Relaxed crystal structures

NaCuO2 (Pmmn), relaxed in r2SCAN+U:
{"group": "Pmmn", "origin": 2, "cell": {"a": 2.76, "b": 5.223, "c": 6.093}, "sites": [["Na", "2a", 0.25, 0.25, 0.1365], ["Cu", "2a", 0.25, 0.25, 0.6305], ["O", "2b", 0.25, 0.75, 0.1665], ["O", "2b", 0.25, 0.75, 0.5693]]}

Na2CuO2 (Immm), relaxed in r2SCAN+U:
{"group": "Immm", "cell": {"a": 4.466, "b": 2.945, "c": 9.857}, "sites": [["Na", "4j", 0.5, 0, 0.3113], ["Cu", "2b", 0, 0.5, 0.5], ["O", "4i", 0, 0, 0.3676]]}

NaCuO2 (Pmmn), relaxed in r2SCAN+U:
{"group": "Pmmn", "origin": 2, "cell": {"a": 2.746, "b": 15.974, "c": 6.114}, "sites": [["Na", "2a", 0.25, 0.25, 0.0813], ["Na", "4e", 0.25, 0.5833, 0.6379], ["Cu", "2a", 0.25, 0.25, 0.5856], ["Cu", "4e", 0.25, 0.5848, 0.1368], ["O", "2b", 0.25, 0.75, 0.2179], ["O", "2b", 0.25, 0.75, 0.6137], ["O", "4e", 0.25, 0.3982, 0.0588], ["O", "4e", 0.25, 0.4344, 0.6686]]}

NaCuO2 (Pmmn), relaxed in r2SCAN+U:
{"group": "Pmmn", "origin": 2, "cell": {"a": 2.739, "b": 48.577, "c": 6.102}, "sites": [["Na", "2a", 0.25, 0.25, 0.2698], ["Na", "4e", 0.25, 0.3603, 0.824], ["Na", "4e", 0.25, 0.472, 0.3648], ["Na", "4e", 0.25, 0.5838, 0.9057], ["Na", "4e", 0.25, 0.6951, 0.449], ["Cu", "2a", 0.25, 0.25, 0.7741], ["Cu", "4e", 0.25, 0.3604, 0.3238], ["Cu", "4e", 0.25, 0.4721, 0.8648], ["Cu", "4e", 0.25, 0.5838, 0.4056], ["Cu", "4e", 0.25, 0.6955, 0.9481], ["O", "2b", 0.25, 0.75, 0.0291], ["O", "2b", 0.25, 0.75, 0.4257], ["O", "4e", 0.25, 0.2987, 0.2477], ["O", "4e", 0.25, 0.311, 0.8575], ["O", "4e", 0.25, 0.4091, 0.7862], ["O", "4e", 0.25, 0.4233, 0.4026], ["O", "4e", 0.25, 0.5208, 0.3269], ["O", "4e", 0.25, 0.5351, 0.9435], ["O", "4e", 0.25, 0.6326, 0.8683], ["O", "4e", 0.25, 0.6465, 0.4838]]}

NaCuO2 (Cmcm), relaxed in r2SCAN+U:
{"group": "Cmcm", "cell": {"a": 2.732, "b": 6.319, "c": 21.086}, "sites": [["Na", "4a", 0, 0, 0], ["Na", "4c", 0, 0.4949, 0.25], ["Cu", "8f", 0, 0.2464, 0.124], ["O", "8f", 0, 0.7925, 0.1803], ["O", "8f", 0, 0.7001, 0.0678]]}
